Relaxed structures from a DFT study of gaseous HfF4(PH3); name: tetrafluoro(phosphine)hafnium

They can include metastable forms and fragments. An ion may have rearranged or come apart. Learned potentials proposed many of the starting structures.

The neutral form of HfF4(PH3) (4 F, 3 H, 1 Hf and 1 P atoms, singlet), relaxed in ωB97X-D3(BJ):
9
pbc="F F F"
Hf -1.248 -0.663 -0.038
F -0.088 -2.008 -0.775
F -1.601 0.86 -1.159
F -2.937 -1.562 -0.08
F -1.06 -0.313 1.844
P 1.285 0.683 0.037
H 1.338 1.999 0.528
H 2.322 0.127 0.806
H 1.991 0.876 -1.164

The cation of HfF4(PH3) (4 F, 3 H, 1 Hf and 1 P atoms, charge +1, doublet), relaxed in ωB97X-D3(BJ):
9
pbc="F F F"
Hf -1.831 -0.747 -0.627
F -1.462 -2.059 -1.926
F -2.726 0.736 -1.366
F -2.745 -1.456 0.859
F -0.068 -0.079 0.02
P 1.909 0.988 0.605
H 1.625 0.53 1.893
H 2.529 -0.012 -0.147
H 2.767 2.099 0.689

The anion of HfF4(PH3) (4 F, 3 H, 1 Hf and 1 P atoms, charge -1, doublet), relaxed in ωB97X-D3(BJ):
9
pbc="F F F"
Hf 0.727 -0.932 0.453
F 1.843 -1.44 -1.088
F -0.828 -2.054 -0.062
F 1.06 -1.951 2.098
F 1.867 0.588 1.031
P -0.787 1.031 -0.553
H -2.147 0.723 -0.344
H -1.106 1.85 -1.774
H -0.629 2.184 0.24

The neutral form of HfF3(PH3) (3 F, 3 H, 1 Hf and 1 P atoms, doublet), relaxed in ωB97X-D3(BJ):
8
pbc="F F F"
Hf -0.901 -1.191 -0.199
F -1.134 -2.977 -0.864
F -1.853 0.061 -1.323
F -0.799 -1.225 1.731
P 0.806 0.975 0.135
H 2.001 0.67 0.809
H 1.354 1.48 -1.057
H 0.526 2.208 0.768

The cation of HfF3(PH3) (3 F, 3 H, 1 Hf and 1 P atoms, charge +1, singlet), relaxed in ωB97X-D3(BJ):
8
pbc="F F F"
Hf -1.048 -0.967 -0.052
F -0.237 -2.378 -0.98
F -2.391 -0.051 -0.982
F -1.397 -1.284 1.761
P 0.946 0.874 0.048
H 2.063 0.481 0.798
H 1.483 1.218 -1.201
H 0.581 2.106 0.608

The anion of HfF3(PH3) (3 F, 3 H, 1 Hf and 1 P atoms, charge -1, singlet), relaxed in ωB97X-D3(BJ):
8
pbc="F F F"
Hf -0.857 -0.747 1.699
F 0.964 -0.052 1.728
F -1.814 -0.71 0.002
F -1.682 -1.473 3.304
P 1.147 0.509 -2.101
H 1.543 0.427 -0.748
H 0.889 1.902 -2.049
H -0.191 0.145 -1.835
